Relaxed crystal structures

Ba2Zr7O16 (R-3), relaxed in r2SCAN+rVV10:
{"group": "R-3", "cell": {"a": 6.462, "c": 27.144}, "sites": [["Ba", "6c", 0, 0, 0.3337], ["Zr", "3a", 0, 0, 0], ["Zr", "18f", 0.0023, 0.3689, 0.8837], ["O", "6c", 0, 0, 0.2344], ["O", "6c", 0, 0, 0.4314], ["O", "18f", 0.0053, 0.2695, 0.9552], ["O", "18f", 0.0128, 0.2882, 0.1373]]}

BaSrTa2O7 (Cmcm), relaxed in r2SCAN+rVV10:
{"group": "Cmcm", "cell": {"a": 3.989, "b": 27.295, "c": 5.745}, "sites": [["Ba", "4c", 0, 0.4469, 0.25], ["Sr", "4c", 0, 0.7119, 0.25], ["Ta", "4c", 0, 0.0568, 0.25], ["Ta", "4c", 0, 0.8377, 0.25], ["O", "4a", 0, 0, 0], ["O", "4c", 0, 0.3468, 0.25], ["O", "4c", 0, 0.55, 0.25], ["O", "8f", 0, 0.1017, 0.5022], ["O", "8f", 0, 0.208, 0.5117]]}

Ba9Y2Si6O24 (R-3), relaxed in r2SCAN+rVV10:
{"group": "R-3", "cell": {"a": 9.987, "c": 22.111}, "sites": [["Ba", "3a", 0, 0, 0], ["Ba", "6c", 0, 0, 0.3373], ["Ba", "18f", 0.0026, 0.3065, 0.5564], ["Y", "6c", 0, 0, 0.1646], ["Si", "18f", 0.0042, 0.3516, 0.4061], ["O", "18f", 0.0028, 0.1937, 0.4257], ["O", "18f", 0.007, 0.1817, 0.7767], ["O", "18f", 0.0067, 0.8274, 0.8983], ["O", "18f", 0.0223, 0.3937, 0.3355]]}
